Relaxed structures from a DFT study of one Mo atom on free-standing pristine monolayer InSe

They can include metastable forms and reference structures, such as a clean host or a free molecule. Learned potentials proposed many of the starting structures, and made any amorphous part.

A slab (In32MoSe32, net moment 4 μB), relaxed in r2SCAN+rVV10:
65
Lattice="16.0297 0 0 -8.0149 13.8821 0 0 0 19" pbc="T T F"
Se 2.014 1.164 5.987
Se 6.021 1.15 5.993
Se 10.006 1.15 5.993
Se 14.013 1.164 5.987
Se -0.002 4.644 5.989
Se 4.005 4.641 5.993
Se 8.013 4.628 6.007
Se 12.022 4.641 5.993
Se -2.004 8.099 6.004
Se 2.001 8.099 6.004
Se 5.998 8.093 5.993
Se 10.029 8.093 5.993
Se -3.995 11.561 5.989
Se -0.001 11.568 6.005
Se 3.992 11.561 5.989
Se 8.013 11.555 5.987
In -0.002 2.319 7.229
In -6.008 12.723 7.229
In 6.005 12.723 7.229
In 4.022 2.323 7.271
In 8.013 2.312 7.276
In 12.005 2.323 7.271
In -2.008 5.786 7.275
In 2.005 5.786 7.274
In 6.007 5.786 7.276
In 10.019 5.786 7.276
In 8.013 9.237 7.271
In -4.009 9.252 7.275
In -0.001 9.255 7.279
In 4.006 9.252 7.275
In -2.003 12.727 7.275
In 1.999 12.727 7.275
In -0.002 2.345 10.021
In -5.985 12.71 10.021
In 5.982 12.71 10.021
In 4.029 2.327 10.076
In 8.013 2.312 10.065
In 11.998 2.327 10.076
In -2.011 5.787 10.064
In 2.008 5.787 10.064
In 6.008 5.786 10.065
In 10.019 5.786 10.065
In -4.01 9.249 10.064
In 4.007 9.249 10.064
In 8.013 9.229 10.076
In -0.002 9.255 10.066
In -2.001 12.73 10.064
In 1.997 12.73 10.064
Se -0.001 4.625 11.341
Se 8.013 4.628 11.337
Se -2.006 8.098 11.342
Se 2.003 8.098 11.342
Se -4.012 11.57 11.341
Se -0.002 11.57 11.342
Se 4.008 11.571 11.341
Se 1.953 1.129 11.365
Se 14.073 1.129 11.366
Se 6.018 1.154 11.352
Se 10.009 1.154 11.352
Se 4.007 4.637 11.352
Se 12.02 4.637 11.352
Se 6.002 8.093 11.352
Se 10.024 8.093 11.352
Se 8.013 11.626 11.366
Mo -0.002 0.001 13.013

A slab (In32MoSe32, net moment 4 μB), relaxed in r2SCAN+rVV10:
65
Lattice="16.0297 0 0 -8.0149 13.8821 0 0 0 19" pbc="T T F"
Se 2.071 1.117 5.962
Se 6.051 1.133 6.014
Se 10.037 1.133 6.015
Se 14.017 1.118 5.961
Se 4.046 4.616 5.992
Se 8.044 4.608 6.019
Se 12.042 4.615 5.993
Se 0.029 4.654 5.962
Se -1.975 8.093 6.015
Se 2.033 8.093 6.015
Se 6.039 8.081 6.02
Se 10.049 8.082 6.019
Se -3.967 11.545 6.014
Se 4.026 11.545 6.015
Se 8.043 11.54 5.992
Se 0.029 11.551 6.018
In 0.028 2.296 7.101
In 4.046 2.305 7.269
In 8.044 2.296 7.297
In 12.042 2.304 7.27
In -1.986 5.771 7.27
In 2.044 5.771 7.27
In 6.04 5.766 7.29
In 10.048 5.766 7.289
In -3.979 9.237 7.297
In 0.029 9.241 7.293
In 4.037 9.237 7.298
In 8.044 9.238 7.29
In -5.985 12.695 7.269
In -1.971 12.706 7.293
In 2.029 12.706 7.293
In 6.042 12.696 7.269
In 0.03 2.296 9.873
In 4.054 2.305 10.066
In 8.044 2.296 10.085
In 12.035 2.305 10.067
In -1.99 5.777 10.067
In 2.049 5.777 10.067
In 6.047 5.77 10.08
In 10.042 5.77 10.08
In -3.978 9.238 10.086
In 0.029 9.235 10.081
In 4.036 9.238 10.086
In 8.044 9.23 10.08
In -5.981 12.689 10.066
In -1.976 12.709 10.081
In 2.035 12.709 10.08
In 6.04 12.689 10.067
Se 1.977 1.172 11.334
Se 14.112 1.173 11.335
Se 0.029 4.544 11.335
Se 6.037 1.14 11.36
Se 10.052 1.14 11.36
Se 4.038 4.61 11.353
Se 8.044 4.609 11.359
Se 12.05 4.611 11.353
Se -1.973 8.077 11.361
Se 2.032 8.076 11.361
Se 6.039 8.081 11.36
Se 10.049 8.081 11.36
Se -3.981 11.554 11.361
Se 0.03 11.551 11.357
Se 4.04 11.554 11.361
Se 8.044 11.55 11.353
Mo 0.031 2.295 13.039

A slab (In32MoSe32), relaxed in r2SCAN+rVV10:
65
Lattice="16.0297 0 0 -8.0149 13.8821 0 0 0 19" pbc="T T F"
Se 2.046 1.121 6.184
Se -0.011 4.691 6.163
Se 1.992 8.104 6.245
Se 3.946 11.546 6.161
Se 8.069 11.549 6.182
Se 6.049 1.159 6.317
Se 14.014 1.165 6.308
Se 4.016 4.622 6.287
Se 8.025 4.621 6.305
Se -2.013 8.092 6.273
Se 6.02 8.094 6.286
Se 10.036 8.064 6.316
Se -3.992 11.559 6.317
Se 0 11.58 6.273
Se 10.114 1.205 6.494
Se 12.028 4.521 6.493
In 0.069 2.37 7.421
In 5.997 12.638 7.417
In 3.992 2.289 7.52
In 1.979 5.789 7.51
In -0.005 9.258 7.538
In 3.991 9.274 7.509
In 8.028 9.281 7.519
In -6.021 12.731 7.532
In 8.022 2.337 7.632
In -1.964 5.79 7.573
In 6.018 5.78 7.569
In 10.002 5.766 7.631
In -3.994 9.238 7.581
In -1.982 12.722 7.581
In 2.018 12.688 7.573
In 12.156 2.236 7.863
In -0.101 2.293 10.188
In 5.972 12.823 10.184
In 3.918 2.319 10.318
In 1.956 5.788 10.295
In -0.014 9.262 10.33
In 3.979 9.294 10.294
In 7.966 9.328 10.316
In -5.933 12.679 10.332
In 7.959 2.345 10.408
In -1.987 5.788 10.357
In 5.995 5.793 10.356
In 9.962 5.815 10.406
In -3.996 9.224 10.364
In -1.972 12.729 10.364
In 2.006 12.707 10.357
In 12.136 2.245 10.732
Se 5.917 1.17 11.626
Se 0.008 4.57 11.573
Se 3.956 4.629 11.588
Se -1.986 8.091 11.642
Se 2 8.099 11.576
Se 5.983 8.141 11.587
Se 9.959 8.17 11.624
Se -3.951 11.535 11.628
Se 0.013 11.554 11.643
Se 4.059 11.589 11.573
Se 9.918 1.119 11.674
Se 7.967 4.654 11.695
Se 12.002 4.732 11.671
Se 2.004 1.03 11.769
Se 8.128 11.628 11.772
Mo 15.448 0.33 11.96
Se 13.566 1.431 12.839

A slab (In32MoSe32), relaxed in r2SCAN+rVV10:
65
Lattice="16.0297 0 0 -8.0149 13.8821 0 0 0 19" pbc="T T F"
Se 14.027 1.157 6.489
Se 2.039 1.158 6.797
Se 6.008 1.162 6.831
Se 9.977 1.158 6.788
Se 4.008 4.635 6.826
Se 8.009 4.632 6.828
Se 0.016 4.665 6.8
Se 12.001 4.661 6.792
Se -2.006 8.089 6.844
Se 2.002 8.099 6.834
Se 6.01 8.099 6.827
Se 10.013 8.098 6.835
Se 3.984 11.54 6.795
Se 8.034 11.54 6.796
Se -4.017 11.576 6.84
Se 0.007 11.575 6.843
In -0.032 2.299 7.94
In 12.05 2.295 7.935
In 6.009 12.762 7.938
In 4.011 2.325 8.106
In 8.007 2.319 8.103
In -2.01 5.756 8.104
In 2.011 5.79 8.109
In 6.009 5.789 8.103
In 10.01 5.787 8.105
In -4.01 9.258 8.105
In -0.004 9.257 8.111
In 4.006 9.25 8.105
In 8.009 9.253 8.109
In -6.032 12.74 8.105
In -2.002 12.728 8.107
In 2.025 12.746 8.105
Mo 14.024 1.158 9.498
In 4.015 2.319 10.889
In 8.012 2.32 10.888
In -2.011 5.753 10.89
In 2.008 5.782 10.892
In 6.008 5.781 10.888
In 10.012 5.779 10.889
In 4.01 9.244 10.888
In 8.013 9.242 10.892
In -4.006 9.252 10.888
In 0.003 9.252 10.894
In -6.036 12.737 10.891
In -2.005 12.723 10.89
In 2.027 12.742 10.89
In -0.035 2.294 11.063
In 12.054 2.298 11.058
In 6.007 12.76 11.059
Se 2.042 1.153 12.199
Se 6.012 1.158 12.162
Se 9.981 1.156 12.204
Se 4.01 4.627 12.171
Se 8.009 4.628 12.167
Se 0.013 4.661 12.202
Se 12.003 4.66 12.21
Se -2.005 8.085 12.153
Se 2.008 8.094 12.166
Se 6.01 8.09 12.169
Se 10.018 8.092 12.163
Se 3.984 11.534 12.198
Se 8.033 11.535 12.199
Se -4.018 11.57 12.153
Se 0.009 11.574 12.151
Se 14.025 1.151 12.511

A slab (In32MoSe32, net moment 2 μB), relaxed in r2SCAN+rVV10:
65
Lattice="16.0297 0 0 -8.0149 13.8821 0 0 0 19" pbc="T T F"
Se -3.729 11.305 5.984
Se 7.97 11.434 6.111
Se 2.04 0.982 6.176
Se 3.931 11.448 6.235
Se 6.045 1.119 6.306
Se 10.078 1.153 6.412
Se 7.998 4.588 6.393
Se 5.962 8.005 6.404
Se 10.05 8.004 6.378
Se 0.071 11.461 6.386
Se 14.169 1.119 6.464
Se 3.888 4.598 6.487
Se 12.104 4.614 6.485
Se -1.867 7.896 6.457
Se 1.949 7.95 6.463
In -5.8 12.409 7.13
In 5.963 12.581 7.437
In -3.915 9.18 7.548
In 8.009 9.227 7.536
In -1.996 12.65 7.509
In 3.963 2.168 7.619
In 3.963 9.208 7.644
In 2.046 12.689 7.625
In 8.01 2.257 7.654
In 12.133 2.252 7.684
In 5.975 5.695 7.695
In 10.005 5.708 7.694
In 0.029 9.199 7.765
Se -0.001 4.153 7.874
In -2.141 5.794 8.005
In 2.137 5.822 8.013
In 0.283 1.196 8.176
In -5.777 12.716 9.878
In 5.909 12.751 10.218
In -4.021 9.36 10.339
In 8.036 9.408 10.319
In -2.052 12.766 10.307
In 3.393 2.031 10.385
In 7.882 2.323 10.44
In 4.007 9.385 10.438
In 2.023 12.793 10.408
In 12.096 2.409 10.463
In 0.199 3.281 10.467
In 5.913 5.736 10.484
In 9.939 5.784 10.488
In -0.005 9.351 10.565
In -2.213 6.1 10.751
In 2.112 6.132 10.769
Mo 0.796 0.793 11.119
Se 5.752 1.184 11.544
Se 8.085 11.936 11.465
Se 14.202 1.124 11.574
Se 6.044 8.182 11.616
Se 9.992 8.195 11.613
Se -4.08 11.653 11.573
Se 10.018 1.234 11.651
Se 3.911 4.467 11.702
Se -0.036 11.735 11.672
Se 4.027 11.677 11.712
Se 7.936 4.624 11.758
Se 11.916 4.659 11.878
Se -2.107 8.428 11.901
Se 2.068 8.433 11.963
Se -0.08 5.243 12.056
Se 1.918 1.232 13.016

A slab (In32MoSe32, net moment 2 μB), relaxed in r2SCAN+rVV10:
65
Lattice="16.0297 0 0 -8.0149 13.8821 0 0 0 19" pbc="T T F"
Se 2.085 1.205 6.624
Se 13.942 1.205 6.625
Se 8.013 11.473 6.624
Se 6.024 1.161 6.975
Se 10.003 1.161 6.975
Se 4.016 4.639 6.976
Se 8.014 4.628 6.954
Se 12.011 4.639 6.978
Se -1.995 8.104 6.977
Se 1.991 8.105 6.975
Se 6.005 8.084 6.977
Se 10.022 8.084 6.979
Se -0.002 11.557 6.975
Se -0.002 4.473 7.191
Se -4.143 11.645 7.189
Se 4.14 11.647 7.189
In -0.002 1.904 8.154
In 3.923 2.267 8.151
In 8.014 2.33 8.25
In 12.103 2.267 8.152
In -2.016 5.778 8.245
In 2.012 5.778 8.243
In -4.019 9.25 8.245
In 4.017 9.25 8.242
In 8.014 9.351 8.153
In -2.007 12.738 8.241
In 2.002 12.739 8.241
In -6.367 12.929 8.154
In 6.365 12.93 8.154
In 6.023 5.776 8.251
In 10.004 5.776 8.253
In -0.001 9.255 8.266
Mo -0.001 0 10.377
In 3.947 2.281 10.963
In 8.013 2.341 11.035
In 12.078 2.282 10.964
In -2.074 5.848 11.019
In 2.07 5.848 11.016
In 6.034 5.771 11.035
In 9.994 5.771 11.037
In -3.988 9.165 11.018
In 3.985 9.166 11.016
In 8.013 9.322 10.964
In -1.917 12.753 11.015
In 1.914 12.753 11.015
In -0.002 2.566 11.091
In -0.002 9.255 11.064
In -5.795 12.599 11.091
In 5.792 12.6 11.091
Se 1.963 1.135 12.309
Se 14.063 1.135 12.31
Se 5.982 1.18 12.278
Se 10.044 1.18 12.279
Se 4.012 4.593 12.28
Se 12.014 4.592 12.282
Se -0.002 4.773 12.317
Se 6.043 8.11 12.279
Se 9.983 8.11 12.281
Se -3.883 11.496 12.317
Se 3.88 11.496 12.316
Se 8.013 11.613 12.311
Se 8.013 4.627 12.352
Se -1.999 8.102 12.376
Se 1.997 8.101 12.373
Se -0.001 11.563 12.373

A slab (In32MoSe32), relaxed in r2SCAN+rVV10:
65
Lattice="16.0297 0 0 -8.0149 13.8821 0 0 0 19" pbc="T T F"
Se 2.176 1.068 5.71
Se 13.851 1.069 5.711
Se -0.002 4.748 5.825
Se 6.037 1.12 6.005
Se 9.989 1.12 6.005
Se 3.987 4.643 6.027
Se 8.013 4.616 6.013
Se 12.039 4.643 6.027
Se 6.013 8.102 6.021
Se 10.013 8.102 6.021
Se -0.002 11.499 5.997
Se 8.013 11.576 6.032
Se -2.005 8.01 6.12
Se 2.002 8.011 6.119
Se -3.995 11.52 6.057
Se 3.992 11.521 6.057
In -0.001 2.267 6.481
In 4.017 2.307 7.213
In 12.009 2.308 7.213
In -5.993 12.774 7.221
In 5.99 12.774 7.222
In 8.013 2.308 7.294
In 6.009 5.78 7.286
In 10.017 5.78 7.286
In -4.004 9.201 7.342
In -0.002 9.212 7.346
In 4 9.201 7.341
In 8.013 9.243 7.305
In -1.968 12.687 7.287
In 1.965 12.687 7.287
In -1.965 5.686 7.453
In 1.961 5.687 7.45
In 0.003 2.205 9.234
In 4.033 2.352 10.02
In 11.992 2.353 10.019
In -6.048 12.821 10.036
In 6.044 12.821 10.036
In 8.013 2.316 10.082
In 6.01 5.801 10.07
In 10.015 5.802 10.07
In -3.979 9.177 10.121
In -0.002 9.15 10.125
In 3.975 9.177 10.121
In 8.013 9.265 10.093
In -1.97 12.682 10.07
In 1.966 12.682 10.07
In -1.715 5.356 10.298
In 1.711 5.356 10.294
Se 1.802 1.455 11.227
Se 14.225 1.457 11.222
Se 5.987 1.128 11.318
Se 10.04 1.128 11.318
Se 8.012 4.63 11.341
Se -1.989 7.907 11.314
Se 1.985 7.906 11.313
Se -4.055 11.606 11.293
Se 4.051 11.607 11.294
Se 8.013 11.642 11.32
Se 4.066 4.593 11.35
Se 11.957 4.594 11.351
Se 6.029 8.103 11.386
Se 9.996 8.104 11.386
Se -0.002 11.502 11.383
Mo -0.001 3.534 11.666
Se 0.007 5.084 13.29

A slab (In32MoSe32), relaxed in r2SCAN+rVV10:
65
Lattice="16.0297 0 0 -8.0149 13.8821 0 0 0 19" pbc="T T F"
Se 13.781 1.319 6.371
Se 8.034 11.296 6.394
Se 5.968 1.133 6.803
Se 9.955 1.173 6.833
Se 3.962 4.606 6.804
Se 7.961 4.599 6.814
Se -0.03 4.715 6.841
Se 5.992 8.043 6.831
Se -1.988 8.111 6.797
Se 2.033 8.144 6.839
Se -3.946 11.503 6.846
Se 0.054 11.577 6.837
Se 11.979 4.629 6.889
Se 9.991 8.069 6.886
Se 1.907 1.104 7.106
Se 4.261 11.72 7.105
In -0.379 2.367 7.893
In -6.143 12.387 7.903
In 6.521 13.038 7.861
In 4.018 2.322 8.121
In 7.954 2.301 8.111
In 12.011 2.255 8.081
In 5.967 5.743 8.109
In 9.946 5.748 8.121
In -2.058 5.837 8.116
In 2.021 5.819 8.112
In -3.994 9.183 8.117
In 0.009 9.265 8.108
In 4.062 9.289 8.123
In 7.954 9.279 8.088
In -1.964 12.729 8.113
In 2.057 12.761 8.125
Mo 0.547 0.329 9.504
In 12.014 2.249 10.925
In 4.019 2.318 10.881
In 7.957 2.297 10.899
In 5.969 5.736 10.898
In 9.948 5.74 10.887
In -2.059 5.835 10.895
In 2.023 5.815 10.895
In -3.994 9.179 10.895
In 0.009 9.258 10.898
In 4.062 9.283 10.885
In 7.955 9.269 10.928
In -1.964 12.725 10.895
In 2.059 12.755 10.887
In -0.376 2.375 11.107
In -6.16 12.373 11.1
In 6.535 13.018 11.146
Se 1.906 1.098 11.884
Se 4.265 11.712 11.902
Se 11.982 4.62 12.123
Se 9.995 8.059 12.125
Se 5.968 1.129 12.203
Se 9.959 1.169 12.178
Se 3.963 4.6 12.203
Se 7.962 4.594 12.196
Se -0.028 4.714 12.17
Se 5.99 8.033 12.178
Se -1.986 8.108 12.215
Se 2.035 8.139 12.169
Se -3.954 11.504 12.157
Se 0.053 11.571 12.17
Se 13.791 1.306 12.625
Se 8.033 11.278 12.629
